Relaxed structures: NaLiSc2Se4

In NaLiSc2Se4, every Sc atom was replaced by Al or La. Each began in the structure of NaLiSc2Se4, and the atoms and the lattice relaxed within its symmetry.

NaLiSc2Se4 (P4/mmm), relaxed in PBE (VASP):
{"group": "P4/mmm", "cell": {"a": 5.616, "c": 5.388}, "sites": [["Li", "1b", 0, 0, 0.5], ["Na", "1d", 0.5, 0.5, 0.5], ["Sc", "2f", 0, 0.5, 0], ["Se", "1a", 0, 0, 0], ["Se", "1c", 0.5, 0.5, 0], ["Se", "2e", 0, 0.5, 0.5]]}

NaLiAl2Se4 (P4/mmm), held on the lattice of NaLiSc2Se4, relaxed in PBE (VASP):
{"group": "P4/mmm", "cell": {"a": 5.614, "c": 5.391}, "sites": [["Al", "2f", 0, 0.5, 0], ["Li", "1b", 0, 0, 0.5], ["Na", "1d", 0.5, 0.5, 0.5], ["Se", "1a", 0, 0, 0], ["Se", "1c", 0.5, 0.5, 0], ["Se", "2e", 0, 0.5, 0.5]]}
